Relaxed structures from a DFT study of Co at the Σ9 (111)/(-1-15)[1-10] asymmetric tilt grain boundary in fcc Cu

They can include metastable forms and reference structures, such as a clean host or a free molecule. Learned potentials proposed many of the starting structures, and made any amorphous part.

A slab (Cu216), relaxed in r2SCAN with the first 36 atoms held:
216
Lattice="7.5851 0 0 0 13.1378 0 0 0 36.36" pbc="T T F"
Cu 0.634 2.524 16.839
Cu 3.162 2.524 16.839
Cu 5.69 2.524 16.839
Cu 1.898 9.424 17.022
Cu 4.426 9.424 17.022
Cu 6.955 9.424 17.022
Cu 0.634 4.901 17.358
Cu 3.162 4.901 17.358
Cu 5.69 4.901 17.358
Cu 0.634 11.555 17.568
Cu 3.162 11.555 17.568
Cu 5.69 11.555 17.568
Cu 1.898 0.599 17.704
Cu 4.426 0.599 17.704
Cu 6.955 0.599 17.704
Cu 0.634 7.413 17.713
Cu 3.162 7.413 17.713
Cu 5.69 7.413 17.713
Cu 1.898 3.541 19.184
Cu 4.426 3.541 19.184
Cu 6.955 3.541 19.184
Cu 0.634 10.026 19.457
Cu 3.162 10.026 19.457
Cu 5.69 10.026 19.457
Cu 0.634 1.389 19.61
Cu 3.162 1.389 19.61
Cu 5.69 1.389 19.61
Cu 0.634 5.734 19.612
Cu 3.162 5.734 19.612
Cu 5.69 5.734 19.612
Cu 1.898 12.249 19.642
Cu 4.426 12.249 19.642
Cu 6.955 12.249 19.642
Cu 1.898 7.91 19.709
Cu 4.426 7.91 19.709
Cu 6.955 7.91 19.709
Cu 0.651 5.727 6.537
Cu 3.179 5.728 6.538
Cu 5.707 5.728 6.538
Cu 1.917 11.897 6.5
Cu 4.445 11.899 6.5
Cu 6.973 11.897 6.5
Cu 1.913 7.932 6.807
Cu 4.441 7.932 6.807
Cu 6.97 7.932 6.807
Cu 1.917 1.252 7.048
Cu 4.447 1.251 7.048
Cu 6.976 1.252 7.048
Cu 1.912 3.77 7.614
Cu 4.442 3.772 7.614
Cu 6.971 3.77 7.614
Cu 0.653 10.051 7.575
Cu 3.181 10.052 7.576
Cu 5.71 10.051 7.575
Cu 0.651 12.701 8.397
Cu 3.179 12.704 8.397
Cu 5.709 12.704 8.397
Cu 1.915 6.165 8.546
Cu 4.443 6.164 8.547
Cu 6.972 6.164 8.547
Cu 0.65 2.05 9.016
Cu 3.18 2.05 9.014
Cu 5.707 2.05 9.015
Cu 1.918 8.556 9.155
Cu 4.446 8.556 9.155
Cu 6.974 8.556 9.155
Cu 1.913 10.964 9.69
Cu 4.442 10.965 9.689
Cu 6.969 10.964 9.69
Cu 0.648 4.419 9.778
Cu 3.176 4.417 9.777
Cu 5.705 4.417 9.777
Cu 1.912 0.306 10.43
Cu 4.44 0.305 10.431
Cu 6.968 0.306 10.43
Cu 0.649 6.887 10.575
Cu 3.178 6.886 10.575
Cu 5.706 6.886 10.575
Cu 1.91 2.714 11.117
Cu 4.438 2.714 11.118
Cu 6.966 2.714 11.117
Cu 0.647 9.298 11.185
Cu 3.176 9.297 11.184
Cu 5.704 9.297 11.185
Cu 1.907 5.149 11.835
Cu 4.436 5.147 11.834
Cu 6.964 5.148 11.835
Cu 0.642 11.707 11.754
Cu 3.17 11.706 11.755
Cu 5.699 11.706 11.755
Cu 0.642 1.032 12.509
Cu 3.17 1.031 12.511
Cu 5.698 1.031 12.511
Cu 1.908 7.621 12.657
Cu 4.436 7.621 12.657
Cu 6.965 7.621 12.657
Cu 0.64 3.452 13.186
Cu 3.169 3.452 13.186
Cu 5.697 3.452 13.186
Cu 1.904 10.012 13.234
Cu 4.432 10.011 13.234
Cu 6.96 10.012 13.234
Cu 1.901 12.433 13.776
Cu 4.43 12.433 13.776
Cu 6.958 12.433 13.776
Cu 0.639 5.856 13.873
Cu 3.168 5.856 13.873
Cu 5.696 5.856 13.873
Cu 1.903 1.811 14.595
Cu 4.432 1.812 14.596
Cu 6.96 1.811 14.595
Cu 0.64 8.385 14.808
Cu 3.168 8.385 14.808
Cu 5.697 8.385 14.808
Cu 1.901 4.141 15.294
Cu 4.429 4.142 15.295
Cu 6.958 4.141 15.295
Cu 0.632 10.785 15.259
Cu 3.16 10.785 15.259
Cu 5.689 10.785 15.259
Cu 0.637 0.059 15.727
Cu 3.166 0.059 15.727
Cu 5.694 0.059 15.727
Cu 1.901 6.534 15.862
Cu 4.429 6.535 15.862
Cu 6.957 6.534 15.862
Cu 0.639 2.891 21.511
Cu 3.168 2.891 21.511
Cu 5.696 2.891 21.511
Cu 1.903 0.657 21.645
Cu 4.432 0.657 21.645
Cu 6.96 0.658 21.645
Cu 1.903 5.021 21.62
Cu 4.431 5.021 21.62
Cu 6.96 5.021 21.619
Cu 1.904 9.425 21.642
Cu 4.433 9.425 21.642
Cu 6.961 9.425 21.642
Cu 0.639 7.205 21.715
Cu 3.167 7.205 21.715
Cu 5.696 7.205 21.715
Cu 0.639 11.578 21.662
Cu 3.168 11.578 21.662
Cu 5.696 11.578 21.662
Cu 1.912 2.143 23.636
Cu 4.441 2.143 23.636
Cu 6.969 2.143 23.636
Cu 0.647 4.309 23.67
Cu 3.175 4.309 23.67
Cu 5.703 4.309 23.669
Cu 1.91 6.487 23.737
Cu 4.438 6.487 23.737
Cu 6.967 6.487 23.737
Cu 0.647 8.692 23.721
Cu 3.176 8.692 23.721
Cu 5.704 8.692 23.721
Cu 1.911 10.877 23.721
Cu 4.439 10.877 23.721
Cu 6.968 10.877 23.721
Cu 0.647 13.072 23.697
Cu 3.176 13.072 23.697
Cu 5.704 13.072 23.697
Cu 0.646 1.405 25.726
Cu 3.175 1.405 25.726
Cu 5.703 1.405 25.726
Cu 1.91 3.587 25.736
Cu 4.439 3.587 25.736
Cu 6.967 3.587 25.736
Cu 0.646 5.765 25.78
Cu 3.175 5.765 25.78
Cu 5.703 5.765 25.78
Cu 1.911 7.96 25.784
Cu 4.439 7.96 25.784
Cu 6.968 7.96 25.784
Cu 0.646 10.152 25.782
Cu 3.174 10.152 25.782
Cu 5.703 10.152 25.782
Cu 1.91 12.347 25.766
Cu 4.438 12.347 25.766
Cu 6.967 12.347 25.766
Cu 1.92 0.68 27.799
Cu 4.449 0.679 27.799
Cu 6.977 0.679 27.799
Cu 0.655 2.864 27.797
Cu 3.183 2.864 27.797
Cu 5.712 2.864 27.797
Cu 1.919 5.046 27.826
Cu 4.448 5.046 27.826
Cu 6.976 5.046 27.826
Cu 0.656 7.237 27.839
Cu 3.184 7.237 27.839
Cu 5.713 7.237 27.839
Cu 1.919 9.428 27.838
Cu 4.448 9.428 27.838
Cu 6.976 9.428 27.838
Cu 0.655 11.621 27.825
Cu 3.184 11.621 27.825
Cu 5.712 11.621 27.825
Cu 1.924 2.136 29.843
Cu 4.452 2.136 29.843
Cu 6.981 2.136 29.843
Cu 0.66 13.089 29.848
Cu 3.188 13.089 29.848
Cu 5.717 13.089 29.848
Cu 0.659 4.319 29.86
Cu 3.187 4.319 29.86
Cu 5.716 4.319 29.86
Cu 1.924 6.508 29.877
Cu 4.452 6.508 29.877
Cu 6.981 6.508 29.877
Cu 0.659 8.702 29.879
Cu 3.188 8.702 29.879
Cu 5.716 8.702 29.879
Cu 1.924 10.896 29.869
Cu 4.452 10.896 29.869
Cu 6.98 10.896 29.869
